Relaxed structures from a DFT study of these cases:
- Hf(NO3)4 adsorbed on amorphous SiO2 with 4.1 OH per nm²
- the reaction O-H* + Hf(NO3)4 → O-Hf(NO3)3* + HNO3 on amorphous SiO2 with 4.1 OH per nm²

They can include metastable forms and reference structures, such as a clean host or a free molecule. Learned potentials proposed many of the starting structures, and made any amorphous part.

A slab (H12HfN4O72Si29), relaxed in r2SCAN+rVV10 with the first 34 atoms held:
118
Lattice="12.0481 0 0 -0.1842 12.0409 0 0 0 32.5" pbc="T T F"
H 6.495 8.504 6
H 1.397 2.37 6.221
H 5.891 4.253 6.189
H 11.44 11.547 6.236
O 0.269 11.59 6.618
O 0.771 2.226 6.933
O 8.161 3.645 7.092
H 10.634 4.226 7.212
Si 6.606 3.958 7.436
Si 6.571 8.685 7.449
Si 0.771 0.764 7.654
O 7.192 10.182 7.744
H 2.94 4.14 7.884
Si 9.444 3.98 8.027
O 5.941 2.668 8.148
O 7.549 7.546 8.092
O 5.076 8.57 8.086
O 2.237 0.405 8.21
O 6.488 5.182 8.481
O 9.145 0.083 8.704
O 11.695 0.874 8.784
O 9.067 5.368 8.81
O 3.884 10.753 8.875
O 9.703 2.679 8.951
Si 7.654 6.183 8.968
Si 7.948 10.878 9
Si 3.326 0.06 9.346
Si 10.2 1.178 9.301
Si 4.285 9.267 9.312
O 8.806 9.659 9.647
O 2.968 8.441 9.835
O 6.863 11.426 10.101
O 5.329 9.28 10.562
O 2.308 11.819 10.685
Si 3.036 4.304 9.327
O 3.049 5.9 9.444
O 4.47 1.161 9.66
Si 5.366 2.507 9.659
O 4.405 3.748 9.973
O 1.836 3.612 10.169
O 7.318 6.42 10.534
Si 2.857 7.017 10.564
O 6.558 2.583 10.765
O 10.371 1.106 10.903
O 1.407 6.753 11.248
Si 9.189 9.468 11.22
O 11.756 3.301 11.537
O 10.657 10.022 11.538
O 4.123 7.042 11.585
O 9.06 3.192 11.715
Si 1.325 3.325 11.679
O 9 7.952 11.715
Si 7.106 11.487 11.703
Si 7.647 2.422 11.945
Si 10.477 2.392 11.895
Si 4.961 8.403 11.918
Si 7.652 7.075 11.966
Si 2.003 0.282 12.144
O 7.995 0.847 12.053
O 8.147 10.334 12.105
O 1.951 1.917 12.223
O 0.321 11.801 12.402
O 6.405 7.984 12.502
O 4.927 4.426 12.734
O 1.717 4.58 12.67
Si 1.184 6.131 12.735
O 5.859 11.342 12.722
O 3.988 9.27 12.865
Si 11.369 10.63 12.86
O 7.95 6.028 13.155
O 11.723 6.125 13.341
O 2.761 11.622 13.265
O 10.711 1.907 13.408
O 7.159 2.778 13.446
O 0.137 9.373 13.469
O 1.941 7.234 13.668
N 4.942 4.216 13.904
O 10.265 11.326 13.863
Si 3.365 10.283 13.965
O 4.513 3.119 14.435
Si 1.14 8.477 14.387
H 7.999 10.343 14.417
Si 5.954 11.266 14.37
Si 10.316 0.796 14.512
Si 8.285 6.348 14.72
Si 7.345 1.9 14.806
O 5.38 5.049 14.779
O 9.725 7.104 14.781
O 7.14 10.264 14.849
O 6.262 0.729 14.932
Si 11.231 6.549 14.853
O 2.273 9.509 14.882
O 4.568 10.704 14.945
O 8.794 1.195 14.964
H 7.036 8.148 15.288
O 0.167 7.713 15.44
O 8.475 4.918 15.505
O 7.165 7.209 15.481
O 11.298 0.841 15.778
O 1.012 3.125 15.843
H 9.386 4.805 15.844
O 11.17 5.24 15.817
H 11.939 1.553 15.888
H 7.509 3.797 15.925
H 11.912 4.615 15.85
O 6.915 2.977 15.983
O 2.743 4.432 16.017
N 2.204 3.277 16.065
O 2.979 2.332 16.359
Hf 4.829 3.775 16.536
O 4.526 5.85 17.194
O 6.354 4.854 17.674
N 5.66 5.948 17.793
O 5.271 2.099 17.861
O 6.029 6.903 18.384
O 3.905 3.607 18.539
N 4.482 2.483 18.814
O 4.317 1.879 19.819

A slab (H12HfN4O72Si29), relaxed in r2SCAN+rVV10 with the first 34 atoms held:
118
Lattice="12.0481 0 0 -0.1842 12.0409 0 0 0 32.5" pbc="T T F"
H 6.495 8.504 6
H 1.397 2.37 6.221
H 5.891 4.253 6.189
H 11.44 11.547 6.236
O 0.269 11.59 6.618
O 0.771 2.226 6.933
O 8.161 3.645 7.092
H 10.634 4.226 7.212
Si 6.606 3.958 7.436
Si 6.571 8.685 7.449
Si 0.771 0.764 7.654
O 7.192 10.182 7.744
H 2.94 4.14 7.884
Si 9.444 3.98 8.027
O 5.941 2.668 8.148
O 7.549 7.546 8.092
O 5.076 8.57 8.086
O 2.237 0.405 8.21
O 6.488 5.182 8.481
O 9.145 0.083 8.704
O 11.695 0.874 8.784
O 9.067 5.368 8.81
O 3.884 10.753 8.875
O 9.703 2.679 8.951
Si 7.654 6.183 8.968
Si 7.948 10.878 9
Si 3.326 0.06 9.346
Si 10.2 1.178 9.301
Si 4.285 9.267 9.312
O 8.806 9.659 9.647
O 2.968 8.441 9.835
O 6.863 11.426 10.101
O 5.329 9.28 10.562
O 2.308 11.819 10.685
Si 3.024 4.301 9.329
O 3.016 5.897 9.459
O 4.468 1.164 9.659
Si 5.36 2.512 9.658
O 4.395 3.751 9.979
O 1.822 3.6 10.161
O 7.308 6.416 10.533
Si 2.839 7.022 10.572
O 6.552 2.598 10.763
O 10.365 1.101 10.903
Si 9.192 9.467 11.219
O 1.393 6.782 11.275
O 11.749 3.298 11.542
O 10.665 10.008 11.538
O 4.112 7.045 11.584
O 9.059 3.186 11.718
Si 1.318 3.323 11.677
O 8.996 7.946 11.709
Si 7.107 11.474 11.713
Si 7.64 2.425 11.94
Si 10.474 2.383 11.9
Si 4.955 8.404 11.912
Si 7.65 7.074 11.959
Si 2.005 0.286 12.141
O 7.972 0.849 12.058
O 8.156 10.33 12.094
O 1.951 1.92 12.216
O 0.329 11.791 12.382
O 6.392 7.966 12.508
O 1.715 4.586 12.653
O 5.873 11.305 12.747
O 5.063 4.699 12.83
Si 1.182 6.13 12.754
O 3.985 9.263 12.87
Si 11.385 10.62 12.852
O 7.959 6.012 13.143
O 2.767 11.629 13.261
O 10.712 1.889 13.406
O 7.148 2.801 13.437
O 11.729 6.131 13.385
O 0.165 9.359 13.449
O 1.955 7.217 13.699
O 10.328 11.318 13.89
N 5.022 4.393 13.975
Si 3.372 10.296 13.962
O 4.541 3.291 14.416
Si 1.159 8.48 14.385
Si 5.973 11.267 14.4
Si 10.3 0.784 14.505
Si 8.311 6.367 14.691
Si 7.342 1.905 14.784
O 9.733 7.13 14.782
O 6.245 0.751 14.919
O 8.785 1.208 14.943
O 5.467 5.145 14.938
Si 11.244 6.578 14.892
O 2.283 9.517 14.886
O 4.57 10.702 14.947
H 7.247 9.481 14.995
O 7.234 10.447 14.958
H 6.301 7.141 15.176
O 7.22 7.389 15.333
O 8.473 4.971 15.545
O 0.183 7.746 15.462
O 11.284 0.997 15.77
H 7.522 3.793 15.93
H 9.375 4.859 15.908
O 11.163 5.304 15.892
O 6.931 2.976 15.979
O 2.78 4.412 16.099
H 11.372 0.301 16.422
O 3.875 1.776 16.415
H 11.935 4.988 16.392
Hf 4.855 3.725 16.573
N 2.333 4.239 17.288
O 4.684 5.857 17.319
N 4.468 1.261 17.447
O 1.193 4.468 17.602
O 4.265 0.16 17.838
O 6.321 4.622 17.93
O 5.298 2.084 17.987
N 5.757 5.79 18.02
O 3.203 3.795 18.105
O 6.195 6.68 18.67

A slab (H12HfN4O72Si29), relaxed in r2SCAN+rVV10 with the first 34 atoms held:
118
Lattice="12.0481 0 0 -0.1842 12.0409 0 0 0 32.5" pbc="T T F"
H 6.495 8.504 6
H 1.397 2.37 6.221
H 5.891 4.253 6.189
H 11.44 11.547 6.236
O 0.269 11.59 6.618
O 0.771 2.226 6.933
O 8.161 3.645 7.092
H 10.634 4.226 7.212
Si 6.606 3.958 7.436
Si 6.571 8.685 7.449
Si 0.771 0.764 7.654
O 7.192 10.182 7.744
H 2.94 4.14 7.884
Si 9.444 3.98 8.027
O 5.941 2.668 8.148
O 7.549 7.546 8.092
O 5.076 8.57 8.086
O 2.237 0.405 8.21
O 6.488 5.182 8.481
O 9.145 0.083 8.704
O 11.695 0.874 8.784
O 9.067 5.368 8.81
O 3.884 10.753 8.875
O 9.703 2.679 8.951
Si 7.654 6.183 8.968
Si 7.948 10.878 9
Si 3.326 0.06 9.346
Si 10.2 1.178 9.301
Si 4.285 9.267 9.312
O 8.806 9.659 9.647
O 2.968 8.441 9.835
O 6.863 11.426 10.101
O 5.329 9.28 10.562
O 2.308 11.819 10.685
Si 3.02 4.299 9.331
O 3.003 5.894 9.459
O 4.469 1.166 9.66
Si 5.36 2.516 9.661
O 4.395 3.755 9.983
O 1.824 3.588 10.163
O 7.32 6.42 10.534
Si 2.845 7.021 10.574
O 6.546 2.608 10.777
O 10.353 1.086 10.903
Si 9.194 9.471 11.22
O 1.403 6.787 11.286
O 11.754 3.268 11.545
O 10.665 10.019 11.539
O 4.131 7.034 11.569
O 9.066 3.182 11.709
Si 1.322 3.312 11.681
O 8.995 7.958 11.722
Si 7.101 11.487 11.7
Si 10.471 2.366 11.902
Si 4.959 8.398 11.914
Si 7.64 2.442 11.952
Si 7.649 7.074 11.968
Si 2.015 0.281 12.146
O 7.951 0.858 12.074
O 8.171 10.359 12.107
O 1.966 1.914 12.228
O 0.329 11.805 12.395
O 6.407 7.994 12.496
O 1.702 4.579 12.655
O 5.848 11.292 12.699
Si 1.172 6.125 12.757
Si 11.4 10.617 12.85
O 3.971 9.246 12.864
O 4.956 4.805 13.193
O 7.931 6.019 13.155
O 2.766 11.604 13.261
O 10.694 1.862 13.407
O 11.709 6.137 13.362
O 0.189 9.359 13.426
O 7.193 2.822 13.463
O 1.944 7.195 13.722
O 10.341 11.299 13.912
Si 3.366 10.268 13.967
N 4.863 4.234 14.232
O 4.547 2.988 14.338
Si 5.955 11.245 14.345
Si 1.148 8.467 14.392
H 8.003 10.333 14.375
Si 10.314 0.774 14.536
Si 8.236 6.377 14.721
Si 7.356 1.887 14.785
O 9.688 7.108 14.762
O 7.158 10.272 14.837
O 6.25 0.728 14.854
Si 11.201 6.576 14.867
O 2.278 9.5 14.897
O 4.582 10.673 14.939
O 8.784 1.157 14.958
H 7.015 8.221 15.202
O 5.07 4.79 15.378
O 7.109 7.281 15.41
O 0.131 7.756 15.44
O 8.358 4.971 15.565
O 11.182 0.971 15.87
O 3.403 1.226 15.885
H 9.248 4.834 15.938
O 11.154 5.3 15.87
O 6.875 2.885 16.01
O 2.565 3.848 15.976
H 7.334 3.774 15.956
H 11.997 0.499 16.055
H 11.963 5.091 16.36
Hf 4.571 2.949 16.55
N 2.675 1.132 16.945
N 2.574 4.674 16.952
O 1.792 0.33 17.058
O 1.666 5.425 17.191
O 5.541 1.235 17.585
O 3.638 4.615 17.659
O 2.984 1.987 17.841
O 5.657 3.204 18.431
N 6.009 1.962 18.541
O 6.687 1.546 19.421

A slab (H12HfN4O72Si29), relaxed in r2SCAN+rVV10 with the first 34 atoms held:
118
Lattice="12.0481 0 0 -0.1842 12.0409 0 0 0 32.5" pbc="T T F"
H 6.495 8.504 6
H 1.397 2.37 6.221
H 5.891 4.253 6.189
H 11.44 11.547 6.236
O 0.269 11.59 6.618
O 0.771 2.226 6.933
O 8.161 3.645 7.092
H 10.634 4.226 7.212
Si 6.606 3.958 7.436
Si 6.571 8.685 7.449
Si 0.771 0.764 7.654
O 7.192 10.182 7.744
H 2.94 4.14 7.884
Si 9.444 3.98 8.027
O 5.941 2.668 8.148
O 7.549 7.546 8.092
O 5.076 8.57 8.086
O 2.237 0.405 8.21
O 6.488 5.182 8.481
O 9.145 0.083 8.704
O 11.695 0.874 8.784
O 9.067 5.368 8.81
O 3.884 10.753 8.875
O 9.703 2.679 8.951
Si 7.654 6.183 8.968
Si 7.948 10.878 9
Si 3.326 0.06 9.346
Si 10.2 1.178 9.301
Si 4.285 9.267 9.312
O 8.806 9.659 9.647
O 2.968 8.441 9.835
O 6.863 11.426 10.101
O 5.329 9.28 10.562
O 2.308 11.819 10.685
Si 3.031 4.301 9.328
O 3.036 5.898 9.446
O 4.468 1.163 9.659
Si 5.363 2.509 9.659
O 4.399 3.749 9.982
O 1.828 3.61 10.168
O 7.309 6.417 10.533
Si 2.847 7.018 10.563
O 6.554 2.596 10.764
O 10.367 1.101 10.904
Si 9.192 9.469 11.22
O 1.398 6.76 11.253
O 11.753 3.295 11.543
O 10.665 10.011 11.534
O 4.114 7.043 11.582
O 9.062 3.186 11.71
Si 1.321 3.323 11.679
O 9 7.947 11.709
Si 7.105 11.474 11.714
Si 7.644 2.425 11.94
Si 10.475 2.382 11.9
Si 4.956 8.403 11.912
Si 7.654 7.075 11.959
Si 2.002 0.282 12.141
O 7.971 0.848 12.061
O 8.149 10.325 12.093
O 1.954 1.919 12.225
O 0.325 11.794 12.387
O 6.392 7.962 12.509
O 1.716 4.582 12.667
Si 1.181 6.132 12.737
O 5.866 11.306 12.743
O 5.072 4.708 12.845
O 3.986 9.261 12.871
Si 11.371 10.628 12.856
O 7.966 6.014 13.143
O 2.763 11.627 13.262
O 10.706 1.899 13.412
O 7.162 2.81 13.438
O 11.723 6.127 13.355
O 0.148 9.367 13.458
O 1.945 7.227 13.676
O 10.293 11.33 13.861
N 5.031 4.396 13.988
Si 3.367 10.29 13.962
O 4.564 3.279 14.415
Si 1.145 8.481 14.383
Si 5.961 11.283 14.398
Si 10.297 0.782 14.514
Si 8.311 6.36 14.694
Si 7.34 1.907 14.784
O 9.735 7.114 14.808
O 6.218 0.775 14.896
Si 11.244 6.555 14.869
O 2.278 9.51 14.882
O 4.562 10.706 14.947
O 8.78 1.208 14.953
O 5.452 5.15 14.957
H 7.261 9.516 15.002
O 7.229 10.481 14.96
H 6.302 7.155 15.129
O 7.217 7.378 15.334
O 0.18 7.719 15.448
O 8.468 4.955 15.535
O 11.252 0.867 15.804
O 1.067 3.129 15.785
O 11.177 5.247 15.833
H 11.945 1.534 15.851
H 7.514 3.801 15.924
H 11.916 4.619 15.863
H 9.38 4.824 15.864
O 6.922 2.982 15.976
N 2.251 3.269 16.037
O 2.789 4.425 16.1
O 3.033 2.304 16.256
Hf 4.863 3.707 16.588
O 4.588 5.733 17.407
O 5.286 1.932 17.781
O 6.387 4.667 17.848
N 5.713 5.76 18.036
O 3.919 3.392 18.556
O 6.089 6.665 18.7
N 4.489 2.247 18.752
O 4.312 1.572 19.708

A slab (H12HfN4O72Si29), relaxed in r2SCAN+rVV10 with the first 34 atoms held:
118
Lattice="12.0481 0 0 -0.1842 12.0409 0 0 0 32.5" pbc="T T F"
H 6.495 8.504 6
H 1.397 2.37 6.221
H 5.891 4.253 6.189
H 11.44 11.547 6.236
O 0.269 11.59 6.618
O 0.771 2.226 6.933
O 8.161 3.645 7.092
H 10.634 4.226 7.212
Si 6.606 3.958 7.436
Si 6.571 8.685 7.449
Si 0.771 0.764 7.654
O 7.192 10.182 7.744
H 2.94 4.14 7.884
Si 9.444 3.98 8.027
O 5.941 2.668 8.148
O 7.549 7.546 8.092
O 5.076 8.57 8.086
O 2.237 0.405 8.21
O 6.488 5.182 8.481
O 9.145 0.083 8.704
O 11.695 0.874 8.784
O 9.067 5.368 8.81
O 3.884 10.753 8.875
O 9.703 2.679 8.951
Si 7.654 6.183 8.968
Si 7.948 10.878 9
Si 3.326 0.06 9.346
Si 10.2 1.178 9.301
Si 4.285 9.267 9.312
O 8.806 9.659 9.647
O 2.968 8.441 9.835
O 6.863 11.426 10.101
O 5.329 9.28 10.562
O 2.308 11.819 10.685
Si 3.037 4.306 9.328
O 3.042 5.902 9.447
O 4.468 1.164 9.66
Si 5.365 2.51 9.661
O 4.407 3.755 9.979
O 1.839 3.611 10.169
O 7.319 6.414 10.536
Si 2.854 7.018 10.568
O 6.552 2.589 10.775
O 10.363 1.099 10.903
Si 9.19 9.464 11.219
O 1.405 6.759 11.257
O 11.752 3.297 11.516
O 10.662 10.011 11.532
O 4.124 7.04 11.585
O 9.061 3.19 11.711
Si 1.319 3.324 11.676
O 8.996 7.95 11.717
Si 7.106 11.486 11.702
Si 10.477 2.389 11.887
Si 4.959 8.404 11.917
Si 7.646 2.427 11.95
Si 7.647 7.072 11.968
Si 2.002 0.282 12.143
O 7.983 0.849 12.063
O 8.156 10.34 12.103
O 1.946 1.918 12.224
O 0.32 11.799 12.389
O 6.405 7.99 12.495
O 1.693 4.578 12.673
Si 1.172 6.131 12.741
O 5.857 11.324 12.713
Si 11.377 10.623 12.85
O 4.836 4.406 12.942
O 3.983 9.268 12.865
O 7.932 6.029 13.167
O 11.707 6.138 13.341
O 2.756 11.621 13.267
O 10.727 1.906 13.398
O 7.182 2.791 13.459
O 0.152 9.37 13.455
O 1.935 7.223 13.683
O 10.278 11.318 13.858
Si 3.364 10.283 13.967
N 4.88 4.1 14.09
Si 1.139 8.475 14.389
H 8.004 10.324 14.407
Si 5.963 11.252 14.359
Si 10.351 0.79 14.503
O 4.503 2.946 14.535
Si 8.237 6.407 14.728
Si 7.386 1.891 14.802
Si 11.199 6.571 14.846
O 9.696 7.134 14.771
O 7.142 10.238 14.833
O 6.316 0.71 14.909
O 2.276 9.504 14.887
O 4.571 10.711 14.94
O 8.839 1.2 14.973
O 5.302 4.876 15.026
H 7.029 8.259 15.218
O 7.12 7.317 15.419
O 0.148 7.724 15.436
O 8.385 5.009 15.588
O 11.368 0.815 15.742
O 11.113 5.27 15.818
H 11.912 1.587 15.933
O 0.964 3.219 15.94
H 7.494 3.807 15.918
H 11.864 4.658 15.885
H 9.303 4.877 15.9
O 6.963 2.945 16.002
O 2.788 4.412 16.023
N 2.161 3.322 16.158
O 2.866 2.339 16.54
Hf 4.803 3.463 16.684
O 5.138 1.485 17.506
O 5.013 5.398 17.61
N 5.973 1.851 18.437
O 6.144 3.12 18.462
O 3.656 3.996 18.508
N 4.198 5.162 18.596
O 6.508 1.083 19.167
O 3.976 5.939 19.462

A slab (H12HfN4O72Si29), relaxed in r2SCAN+rVV10 with the first 34 atoms held:
118
Lattice="12.0481 0 0 -0.1842 12.0409 0 0 0 32.5" pbc="T T F"
H 6.495 8.504 6
H 1.397 2.37 6.221
H 5.891 4.253 6.189
H 11.44 11.547 6.236
O 0.269 11.59 6.618
O 0.771 2.226 6.933
O 8.161 3.645 7.092
H 10.634 4.226 7.212
Si 6.606 3.958 7.436
Si 6.571 8.685 7.449
Si 0.771 0.764 7.654
O 7.192 10.182 7.744
H 2.94 4.14 7.884
Si 9.444 3.98 8.027
O 5.941 2.668 8.148
O 7.549 7.546 8.092
O 5.076 8.57 8.086
O 2.237 0.405 8.21
O 6.488 5.182 8.481
O 9.145 0.083 8.704
O 11.695 0.874 8.784
O 9.067 5.368 8.81
O 3.884 10.753 8.875
O 9.703 2.679 8.951
Si 7.654 6.183 8.968
Si 7.948 10.878 9
Si 3.326 0.06 9.346
Si 10.2 1.178 9.301
Si 4.285 9.267 9.312
O 8.806 9.659 9.647
O 2.968 8.441 9.835
O 6.863 11.426 10.101
O 5.329 9.28 10.562
O 2.308 11.819 10.685
Si 3.022 4.3 9.33
O 3.016 5.896 9.459
O 4.469 1.163 9.659
Si 5.36 2.511 9.657
O 4.393 3.75 9.98
O 1.82 3.601 10.164
O 7.307 6.417 10.532
Si 2.838 7.022 10.572
O 6.553 2.598 10.762
O 10.36 1.096 10.903
Si 9.195 9.467 11.219
O 1.393 6.78 11.274
O 10.67 10.004 11.534
O 11.749 3.286 11.553
O 4.112 7.045 11.584
O 9.06 3.182 11.721
Si 1.319 3.32 11.681
O 8.996 7.947 11.708
Si 7.107 11.473 11.713
Si 7.639 2.427 11.941
Si 10.472 2.372 11.907
Si 4.954 8.405 11.913
Si 7.649 7.076 11.957
Si 2.009 0.285 12.143
O 7.965 0.85 12.07
O 8.159 10.333 12.092
O 1.958 1.919 12.22
O 0.333 11.79 12.382
O 6.392 7.967 12.508
O 1.712 4.586 12.656
O 5.872 11.299 12.744
O 5.038 4.693 12.837
Si 1.18 6.131 12.753
Si 11.387 10.619 12.85
O 3.985 9.262 12.872
O 7.956 6.012 13.14
O 2.772 11.629 13.262
O 10.699 1.873 13.413
O 7.143 2.813 13.436
O 11.725 6.13 13.382
O 0.164 9.359 13.449
O 1.952 7.217 13.699
O 10.319 11.32 13.87
N 4.999 4.396 13.984
Si 3.374 10.295 13.965
O 4.526 3.294 14.434
Si 1.158 8.483 14.389
Si 5.974 11.27 14.397
Si 10.281 0.764 14.515
Si 8.308 6.37 14.686
Si 7.331 1.92 14.784
O 9.731 7.127 14.781
O 6.245 0.757 14.908
O 5.442 5.158 14.941
Si 11.242 6.579 14.888
O 2.287 9.514 14.887
O 4.575 10.701 14.948
O 8.785 1.246 14.973
H 7.268 9.499 14.997
O 7.242 10.465 14.956
H 6.298 7.157 15.143
O 7.216 7.39 15.327
O 8.469 4.971 15.539
O 0.183 7.741 15.463
O 11.251 0.802 15.805
H 7.505 3.807 15.929
H 9.368 4.872 15.913
O 11.169 5.299 15.888
O 6.913 2.99 15.978
O 2.755 4.396 16.108
H 11.943 5.015 16.402
H 11.072 1.43 16.506
O 3.924 1.771 16.453
Hf 4.845 3.745 16.585
N 2.308 4.213 17.295
O 4.633 5.87 17.333
N 4.524 1.288 17.499
O 1.159 4.414 17.602
O 4.36 0.185 17.899
O 6.332 4.691 17.882
O 5.318 2.148 18.038
N 5.735 5.842 17.99
O 3.18 3.787 18.116
O 6.17 6.749 18.617

A slab (H12O60Si29), relaxed in r2SCAN+rVV10 with the first 34 atoms held:
101
Lattice="12.0481 0 0 -0.1842 12.0409 0 0 0 32.5" pbc="T T F"
H 6.495 8.504 6
H 1.397 2.37 6.221
H 5.891 4.253 6.189
H 11.44 11.547 6.236
O 0.269 11.59 6.618
O 0.771 2.226 6.933
O 8.161 3.645 7.092
H 10.634 4.226 7.212
Si 6.606 3.958 7.436
Si 6.571 8.685 7.449
Si 0.771 0.764 7.654
O 7.192 10.182 7.744
H 2.94 4.14 7.884
Si 9.444 3.98 8.027
O 5.941 2.668 8.148
O 7.549 7.546 8.092
O 5.076 8.57 8.086
O 2.237 0.405 8.21
O 6.488 5.182 8.481
O 9.145 0.083 8.704
O 11.695 0.874 8.784
O 9.067 5.368 8.81
O 3.884 10.753 8.875
O 9.703 2.679 8.951
Si 7.654 6.183 8.968
Si 7.948 10.878 9
Si 3.326 0.06 9.346
Si 10.2 1.178 9.301
Si 4.285 9.267 9.312
O 8.806 9.659 9.647
O 2.968 8.441 9.835
O 6.863 11.426 10.101
O 5.329 9.28 10.562
O 2.308 11.819 10.685
Si 3.021 4.295 9.328
O 3.029 5.892 9.451
O 4.471 1.164 9.659
Si 5.369 2.512 9.669
O 4.386 3.743 9.99
O 1.807 3.604 10.154
O 7.315 6.416 10.537
Si 2.858 7.017 10.564
O 6.534 2.622 10.804
O 10.346 1.093 10.903
Si 9.198 9.472 11.214
O 1.41 6.775 11.26
O 11.724 3.282 11.539
O 10.684 9.988 11.502
O 4.134 7.03 11.578
Si 1.292 3.309 11.662
O 9.004 7.952 11.708
Si 7.103 11.476 11.716
O 9.04 3.173 11.786
Si 10.453 2.36 11.916
Si 4.954 8.408 11.911
Si 7.603 2.429 12.013
Si 7.649 7.096 11.956
Si 2.001 0.281 12.137
O 7.947 0.855 12.053
O 8.175 10.347 12.092
O 1.939 1.915 12.211
O 0.33 11.775 12.355
O 6.402 8.003 12.491
O 1.687 4.567 12.648
Si 1.182 6.118 12.727
O 5.866 11.286 12.743
O 3.955 9.256 12.849
Si 11.414 10.581 12.816
O 7.927 6.066 13.175
O 11.714 6.133 13.331
O 2.75 11.625 13.267
O 10.747 1.835 13.405
O 0.209 9.315 13.379
O 7.113 2.782 13.515
O 1.959 7.174 13.7
O 10.373 11.245 13.878
Si 3.362 10.285 13.954
Si 1.169 8.454 14.361
Si 5.961 11.273 14.402
Si 10.294 0.71 14.474
Si 8.266 6.45 14.712
O 8.758 1.027 14.828
Si 11.215 6.585 14.825
O 9.721 7.172 14.765
H 7.181 9.437 14.81
O 6.227 0.737 14.94
Si 7.365 1.873 14.87
O 2.277 9.495 14.881
O 7.194 10.395 14.949
O 4.553 10.692 14.939
O 7.124 7.481 15.244
O 0.165 7.73 15.423
O 8.343 5.153 15.69
O 11.254 0.955 15.76
H 11.787 4.594 15.778
O 11.116 5.28 15.806
H 9.256 4.92 15.934
H 7.492 3.718 16.073
O 7.236 2.786 16.178
H 7.012 7.545 16.196
H 11.088 0.446 16.554

A slab (H11HfN3O69Si29), relaxed in r2SCAN+rVV10 with the first 34 atoms held:
113
Lattice="12.0481 0 0 -0.1842 12.0409 0 0 0 32.5" pbc="T T F"
H 6.495 8.504 6
H 1.397 2.37 6.221
H 5.891 4.253 6.189
H 11.44 11.547 6.236
O 0.269 11.59 6.618
O 0.771 2.226 6.933
O 8.161 3.645 7.092
H 10.634 4.226 7.212
Si 6.606 3.958 7.436
Si 6.571 8.685 7.449
Si 0.771 0.764 7.654
O 7.192 10.182 7.744
H 2.94 4.14 7.884
Si 9.444 3.98 8.027
O 5.941 2.668 8.148
O 7.549 7.546 8.092
O 5.076 8.57 8.086
O 2.237 0.405 8.21
O 6.488 5.182 8.481
O 9.145 0.083 8.704
O 11.695 0.874 8.784
O 9.067 5.368 8.81
O 3.884 10.753 8.875
O 9.703 2.679 8.951
Si 7.654 6.183 8.968
Si 7.948 10.878 9
Si 3.326 0.06 9.346
Si 10.2 1.178 9.301
Si 4.285 9.267 9.312
O 8.806 9.659 9.647
O 2.968 8.441 9.835
O 6.863 11.426 10.101
O 5.329 9.28 10.562
O 2.308 11.819 10.685
Si 3.01 4.294 9.328
O 3.021 5.892 9.44
O 4.471 1.163 9.658
Si 5.361 2.515 9.664
O 4.375 3.743 9.988
O 1.796 3.61 10.16
O 7.312 6.415 10.539
Si 2.853 7.014 10.555
O 6.536 2.635 10.783
O 10.331 1.087 10.905
Si 9.202 9.483 11.218
O 1.405 6.779 11.251
O 10.685 9.995 11.526
O 11.721 3.263 11.554
O 4.132 7.021 11.566
Si 1.287 3.31 11.672
O 8.988 7.962 11.717
Si 7.097 11.477 11.714
O 9.036 3.172 11.775
Si 10.442 2.347 11.929
Si 4.941 8.404 11.903
Si 7.59 2.45 12.002
Si 7.644 7.093 11.955
Si 2.011 0.283 12.143
O 7.901 0.869 12.079
O 8.185 10.365 12.091
O 1.952 1.919 12.213
O 0.339 11.781 12.375
O 6.378 7.973 12.51
O 1.672 4.578 12.65
Si 1.178 6.134 12.723
O 5.856 11.231 12.72
O 3.938 9.238 12.844
Si 11.402 10.606 12.846
O 7.932 6.054 13.178
O 11.706 6.172 13.316
O 2.776 11.628 13.264
O 10.708 1.831 13.422
O 0.189 9.335 13.417
O 7.082 2.852 13.485
O 1.955 7.195 13.689
O 10.358 11.282 13.894
Si 3.373 10.281 13.954
Si 1.174 8.472 14.372
Si 5.961 11.283 14.377
Si 10.233 0.726 14.519
Si 8.28 6.516 14.691
O 9.728 7.22 14.739
O 6.14 0.781 14.81
O 8.7 1.122 14.838
Si 7.283 1.913 14.822
Si 11.223 6.628 14.81
O 2.288 9.505 14.884
O 4.588 10.642 14.93
H 6.29 7.474 14.999
H 7.3 9.57 15.035
O 7.253 10.531 14.96
O 7.206 7.576 15.278
O 0.185 7.73 15.438
O 8.431 5.21 15.707
H 9.384 4.949 15.757
O 11.075 5.305 15.764
O 11.112 0.845 15.866
H 11.823 4.744 15.985
O 7.08 2.805 16.125
H 10.778 1.442 16.543
O 5.783 5.309 16.51
O 9.515 3.245 17.32
O 5.088 7.207 17.346
Hf 7.442 4.155 17.448
N 5.841 6.285 17.359
N 10.049 4.092 18.145
O 6.81 6.157 18.193
O 11.188 4.035 18.489
O 9.224 4.997 18.519
O 5.644 3.597 18.592
O 7.556 2.84 19.191
N 6.28 2.848 19.428
O 5.768 2.237 20.303
